Relaxed structures: Pbcn FeAl3Si2(001) on Fm-3m TiC(100)

1 cell of FeAl3Si2(001) on 4 of TiC(100), with [010] along [011]; the film is strained by +1.8% and +1.7% in the plane and −0.5% along its normal. The learned potential PET-MAD placed the film on the substrate, for up to three pairs of terminations. DFT then relaxed up to 6 Å on each side of the interface, with the rest of the substrate held and the rest of the film rigid, and the same atoms of each slab alone.

The interface (18 Al, 24 C, 6 Fe, 12 Si and 24 Ti atoms), relaxed in r2SCAN+rVV10:
84
Lattice="6.1178 0 0 0 6.1178 0 0 0 40.32" pbc="T T F"
C 3.058 0 7.359
C 6.117 0 7.359
C 3.058 3.059 7.359
C 6.117 3.059 7.359
Ti 1.528 1.53 7.46
Ti 4.587 1.53 7.46
Ti 1.528 4.589 7.46
Ti 4.587 4.589 7.46
Ti 3.058 0.002 9.549
Ti 6.117 0.002 9.549
C 1.528 1.529 9.533
C 4.587 1.529 9.533
Ti 3.058 3.061 9.549
Ti 6.117 3.061 9.549
C 1.528 4.588 9.533
C 4.587 4.588 9.533
Ti 1.528 1.532 11.694
Ti 4.587 1.532 11.694
C 0 3.058 11.686
C 3.059 3.058 11.686
Ti 1.528 4.591 11.694
Ti 4.587 4.591 11.694
C 0 6.117 11.686
C 3.059 6.117 11.686
Ti 3.058 -0.001 13.848
Ti 6.117 0.002 13.836
Ti 3.058 3.056 13.833
Ti 6.116 3.058 13.847
C 1.527 1.529 13.86
C 4.587 1.53 13.862
C 1.528 4.588 13.857
C 4.588 4.59 13.855
C 3.057 0 16.04
C 6.117 0.003 16.043
Ti 1.529 1.531 15.983
Ti 4.582 1.532 15.986
C 3.057 3.053 16.02
C 6.115 3.057 16.041
Ti 1.53 4.584 15.975
Ti 4.587 4.589 15.973
Ti 3.059 3.057 18.035
Ti 0.003 6.116 18.039
Ti 6.112 3.077 18.139
Ti 3.056 6.092 18.138
C 1.515 1.518 18.223
C 4.579 1.529 18.246
C 1.53 4.582 18.177
C 4.596 4.601 18.163
Si 1.579 1.588 20.115
Si 4.327 1.765 20.139
Al 4.662 4.674 20.146
Al 1.772 4.339 20.169
Fe 3.008 0.07 21.268
Fe 6.065 2.997 21.265
Si 0.833 5.18 22.246
Al 5.218 0.814 22.268
Si 3.888 4.008 22.325
Al 2.144 2.251 22.43
Al 5.984 3.057 23.6
Al 2.958 6.109 23.601
Al 3.742 3.928 24.917
Al 0.692 5.237 24.899
Si 4.923 0.991 25.083
Si 1.855 2.045 25.09
Fe 5.896 3.055 25.97
Fe 2.835 6.113 25.967
Si 1.866 4.05 26.856
Si 4.912 5.1 26.852
Al 0.651 0.838 27.032
Al 3.732 2.207 27.032
Al 5.964 3.078 28.296
Al 2.895 6.099 28.293
Al 5.177 5.319 29.549
Al 2.12 3.861 29.555
Si 4.013 2.004 29.75
Si 0.954 1.05 29.751
Fe 6.098 3.075 30.614
Fe 3.037 6.099 30.612
Si 4.004 3.967 31.4
Si 0.937 5.203 31.408
Al 5.208 0.926 31.756
Al 2.151 2.127 31.755
Al 6.033 3.476 33.036
Al 2.971 5.682 33.031

The strained slab of Pbcn FeAl3Si2(001) alone (18 Al, 6 Fe and 12 Si atoms), relaxed in r2SCAN+rVV10:
36
Lattice="6.1178 0 0 0 6.1178 0 0 0 25.92" pbc="T T F"
Al 2.047 4.001 6.576
Al 5.107 5.181 6.575
Si 0.849 0.914 6.856
Si 3.906 2.151 6.856
Fe 2.948 0.034 7.633
Fe 6.007 3.031 7.632
Si 3.921 4.089 8.51
Si 0.861 5.092 8.511
Al 5.094 0.837 8.665
Al 2.035 2.228 8.668
Al 2.845 0.01 9.927
Al 5.904 3.053 9.928
Al 3.676 3.922 11.172
Al 0.623 5.25 11.178
Si 4.871 0.999 11.367
Si 1.803 2.052 11.374
Fe 2.783 0.003 12.251
Fe 5.844 3.062 12.253
Si 1.814 4.058 13.139
Si 4.86 5.108 13.136
Al 0.599 0.846 13.316
Al 3.68 2.214 13.316
Al 5.912 3.086 14.58
Al 2.843 6.107 14.576
Al 2.068 3.869 15.839
Al 5.125 5.327 15.832
Si 0.902 1.058 16.035
Si 3.961 2.012 16.034
Fe 6.046 3.083 16.897
Fe 2.985 6.107 16.895
Si 3.952 3.975 17.684
Si 0.885 5.211 17.691
Al 5.156 0.934 18.04
Al 2.099 2.135 18.038
Al 5.981 3.484 19.319
Al 2.919 5.689 19.315

The interface (18 Al, 24 C, 6 Fe, 12 Si and 24 Ti atoms), relaxed in r2SCAN+rVV10:
84
Lattice="6.1178 0 0 0 6.1178 0 0 0 40.32" pbc="T T F"
C 3.058 0 7.285
C 6.117 0 7.285
C 3.058 3.059 7.285
C 6.117 3.059 7.285
Ti 1.528 1.53 7.386
Ti 4.587 1.53 7.386
Ti 1.528 4.589 7.386
Ti 4.587 4.589 7.386
Ti 3.058 0.002 9.475
Ti 6.117 0.002 9.475
C 1.528 1.529 9.458
C 4.587 1.529 9.458
Ti 3.058 3.061 9.475
Ti 6.117 3.061 9.475
C 1.528 4.588 9.458
C 4.587 4.588 9.458
Ti 1.528 1.532 11.619
Ti 4.587 1.532 11.619
C 0 3.058 11.611
C 3.059 3.058 11.611
Ti 1.528 4.591 11.619
Ti 4.587 4.591 11.619
C 0 6.117 11.611
C 3.059 6.117 11.611
Ti 3.055 0.002 13.768
Ti 6.114 0.003 13.765
C 1.527 1.531 13.784
C 4.586 1.531 13.78
Ti 3.055 3.062 13.765
Ti 6.114 3.064 13.762
C 1.527 4.591 13.787
C 4.585 4.591 13.779
Ti 1.532 1.526 15.902
Ti 4.576 1.531 15.898
C 6.116 3.064 15.932
Ti 1.527 4.596 15.908
Ti 4.58 4.594 15.904
C 3.05 0.004 15.964
C 6.116 0.006 15.964
C 3.049 3.062 15.966
Ti 0.001 3.049 17.946
Ti 3.061 0.004 18.035
Ti 6.105 0.023 18.016
Ti 3.053 3.055 18.022
C 4.58 1.531 18.095
C 4.578 4.601 18.07
C 1.519 1.531 18.156
C 1.526 4.595 18.18
Al 4.912 4.298 19.988
Al 4.634 1.718 20.073
Si 1.282 4.42 20.056
Al 1.589 1.42 20.182
Si 3.4 5.712 21.054
Fe 5.783 0.125 21.421
Fe 2.861 3.339 21.397
Si 3.839 1.396 22.44
Si 0.673 2.246 22.371
Al 1.548 5.228 22.528
Al 5.02 4.033 22.605
Al 5.733 0.237 23.791
Al 2.685 3.265 23.79
Al 3.504 1.045 25.054
Al 0.462 2.407 25.063
Si 4.712 4.256 25.236
Si 1.644 5.31 25.244
Fe 5.685 0.202 26.123
Fe 2.624 3.26 26.12
Si 1.655 1.198 27.009
Si 4.701 2.248 27.005
Al 0.44 4.103 27.185
Al 3.521 5.472 27.186
Al 5.75 0.223 28.433
Al 2.692 3.262 28.466
Al 1.891 1.008 29.706
Al 4.956 2.41 29.741
Si 0.708 4.29 29.893
Si 3.791 5.308 29.913
Fe 5.873 0.195 30.712
Fe 2.807 3.244 30.785
Si 3.706 1.185 31.611
Si 0.748 2.364 31.569
Al 1.934 5.373 31.849
Al 4.943 4.144 31.856
Al 5.771 0.525 33.088

The strained slab of Pbcn FeAl3Si2(001) alone (18 Al, 6 Fe and 12 Si atoms), relaxed in r2SCAN+rVV10:
36
Lattice="6.1178 0 0 0 6.1178 0 0 0 28" pbc="T T F"
Al 5.612 5.978 6.994
Al 1.807 1.198 8.289
Al 4.792 2.426 8.296
Si 0.606 4.157 8.532
Si 3.556 5.4 8.508
Fe 2.672 3.318 9.345
Fe 5.733 0.263 9.373
Si 3.657 1.243 10.228
Si 0.585 2.277 10.241
Al 4.819 4.183 10.388
Al 1.738 5.508 10.405
Al 5.627 0.227 11.68
Al 2.592 3.306 11.665
Al 3.386 1.089 12.932
Al 0.344 2.452 12.941
Si 4.594 4.3 13.113
Si 1.527 5.354 13.121
Fe 5.567 0.246 14
Fe 2.507 3.305 13.998
Si 1.538 1.242 14.886
Si 4.584 2.292 14.883
Al 0.322 4.147 15.063
Al 3.403 5.516 15.063
Al 5.632 0.267 16.31
Al 2.575 3.307 16.343
Al 1.774 1.052 17.583
Al 4.838 2.454 17.618
Si 0.591 4.334 17.77
Si 3.673 5.353 17.79
Fe 5.755 0.24 18.589
Fe 2.689 3.288 18.663
Si 0.63 2.408 19.446
Si 3.588 1.229 19.488
Al 4.825 4.189 19.734
Al 1.816 5.418 19.726
Al 5.653 0.569 20.965

The interface (18 Al, 24 C, 6 Fe, 12 Si and 24 Ti atoms), relaxed in r2SCAN+rVV10:
84
Lattice="6.1178 0 0 0 6.1178 0 0 0 38.4" pbc="T T F"
C 3.058 0 6.512
C 6.117 0 6.512
C 3.058 3.059 6.512
C 6.117 3.059 6.512
Ti 1.528 1.53 6.612
Ti 4.587 1.53 6.612
Ti 1.528 4.589 6.612
Ti 4.587 4.589 6.612
Ti 3.058 0.002 8.701
Ti 6.117 0.002 8.701
C 1.528 1.529 8.685
C 4.587 1.529 8.685
Ti 3.058 3.061 8.701
Ti 6.117 3.061 8.701
C 1.528 4.588 8.685
C 4.587 4.588 8.685
Ti 1.528 1.532 10.846
Ti 4.587 1.532 10.846
C 0 3.058 10.838
C 3.059 3.058 10.838
Ti 1.528 4.591 10.846
Ti 4.587 4.591 10.846
C 0 6.117 10.838
C 3.059 6.117 10.838
Ti 0.001 0.002 12.997
Ti 3.06 0 12.997
C 1.53 1.531 13.012
C 4.588 1.532 13.008
Ti 0.002 3.06 12.997
Ti 3.061 3.06 12.997
C 1.529 4.589 13.008
C 4.589 4.589 13.012
Ti 1.531 1.532 15.128
Ti 4.59 1.534 15.14
Ti 1.531 4.586 15.14
Ti 4.59 4.588 15.128
C 0.003 0.003 15.177
C 3.062 0 15.177
C 0.007 3.063 15.189
C 3.066 3.057 15.189
Ti 0 0.01 17.232
Ti 3.058 6.111 17.232
C 4.588 1.531 17.329
Ti 0.015 3.068 17.26
Ti 3.074 3.053 17.26
C 1.529 4.59 17.329
C 1.531 1.524 17.365
C 4.59 4.596 17.365
Al 1.555 1.398 19.3
Al 4.614 4.727 19.3
Al 3.877 2.398 20.486
Al 0.819 3.728 20.485
Si 5.69 0.589 20.754
Si 2.631 5.538 20.754
Fe 1.689 1.507 21.641
Fe 4.748 4.619 21.64
Si 5.747 2.571 22.491
Si 2.687 3.556 22.493
Al 3.842 0.688 22.663
Al 0.785 5.439 22.661
Al 1.603 1.532 23.953
Al 4.665 4.596 23.951
Al 5.47 2.376 25.212
Al 2.428 3.739 25.221
Si 3.61 0.523 25.401
Si 0.56 5.587 25.393
Fe 1.533 1.533 26.28
Fe 4.59 4.592 26.278
Si 3.621 2.529 27.166
Si 0.55 3.579 27.163
Al 5.487 0.685 27.343
Al 2.406 5.434 27.343
Al 1.597 1.536 28.607
Al 4.642 4.597 28.604
Al 3.852 2.36 29.848
Al 0.788 3.777 29.837
Si 5.727 0.51 30.024
Si 2.668 5.618 30.027
Fe 1.709 1.565 30.915
Fe 4.766 4.568 30.913
Si 5.721 2.467 31.664
Si 2.647 3.666 31.665
Al 3.886 0.631 31.932
Al 0.823 5.499 31.93

The strained slab of Pbcn FeAl3Si2(001) alone (18 Al, 6 Fe and 12 Si atoms), relaxed in r2SCAN+rVV10:
36
Lattice="6.1178 0 0 0 6.1178 0 0 0 25.92" pbc="T T F"
Al 1.714 1.153 6.606
Al 4.771 4.981 6.606
Al 3.905 2.475 7.871
Al 0.847 3.663 7.872
Si 5.731 0.67 8.148
Si 2.673 5.467 8.151
Fe 1.703 1.517 9.034
Fe 4.762 4.62 9.034
Si 5.75 2.585 9.881
Si 2.692 3.552 9.883
Al 3.852 0.698 10.05
Al 0.793 5.441 10.046
Al 1.609 1.522 11.341
Al 4.67 4.617 11.339
Al 5.463 2.383 12.599
Al 2.421 3.745 12.608
Si 3.604 0.529 12.788
Si 0.554 5.594 12.781
Fe 1.527 1.54 13.668
Fe 4.584 4.598 13.665
Si 0.543 3.585 14.55
Si 3.615 2.535 14.553
Al 5.481 0.691 14.73
Al 2.399 5.441 14.73
Al 1.591 1.542 15.995
Al 4.636 4.604 15.991
Al 3.845 2.366 17.235
Al 0.781 3.784 17.225
Si 5.721 0.516 17.412
Si 2.661 5.625 17.415
Fe 1.702 1.571 18.302
Fe 4.759 4.574 18.3
Si 5.714 2.473 19.051
Si 2.641 3.673 19.053
Al 3.88 0.637 19.319
Al 0.816 5.505 19.318
